Relaxed surfaces of KHf3N4 (R-3m)

Miller indices refer to the conventional cell with roughly a = 3.2 Å, c = 69.8 Å. A slab's termination, or an adsorbate's site, needn't be the most stable one. Unless it was free, the lattice is the bulk crystal's, which may come from another functional.

A (0001) slab (12 Hf, 4 K and 16 N atoms), relaxed in r2SCAN+rVV10 with the first 22 atoms held:
32
Lattice="3.2358 0 0 0 5.6046 0 0 0 38.7654" pbc="T T F"
N 0 0 12.29
N 1.618 2.802 12.29
Hf 0 1.868 13.707
Hf 1.618 4.67 13.707
N 1.618 0.934 14.679
N 0 3.736 14.679
K 0 0 16.8
K 1.618 2.802 16.8
N 0 1.868 18.919
N 1.618 4.67 18.919
Hf 1.618 0.934 19.894
Hf 0 3.736 19.894
N 0 0 21.309
N 1.618 2.802 21.309
Hf 0 1.868 22.65
Hf 1.618 4.67 22.65
N 1.618 0.934 23.893
N 0 3.736 23.893
Hf 0 0 25.135
Hf 1.618 2.802 25.135
N 0 1.868 26.476
N 1.618 4.67 26.476
K 0 0.061 7.987
N 0 1.843 9.933
N 1.618 4.694 9.886
Hf 0 3.719 10.814
Hf 1.618 0.945 10.895
Hf 1.618 0.925 27.902
Hf 0 3.75 27.981
N 0 0.024 28.832
N 1.618 2.779 28.879
K 0 1.801 30.904

A (0001) slab (6 Hf, 2 K and 8 N atoms), relaxed in r2SCAN+rVV10 with the first 9 atoms held:
16
Lattice="3.2358 0 0 -1.6179 2.8023 0 0 0 36.6457" pbc="T T F"
N 0 0 12.29
Hf 0 1.868 13.707
N 1.618 0.934 14.679
K 0 0 16.8
N 0 1.868 18.919
Hf 1.618 0.934 19.894
N 0 0 21.309
Hf 0 1.868 22.65
N 1.618 0.934 23.893
K 0 0 7.867
N 0 1.868 9.882
Hf 1.618 0.934 10.896
Hf 0 0 25.211
N 0 1.868 26.393
Hf 1.618 0.934 28.053
N 0 0 28.792
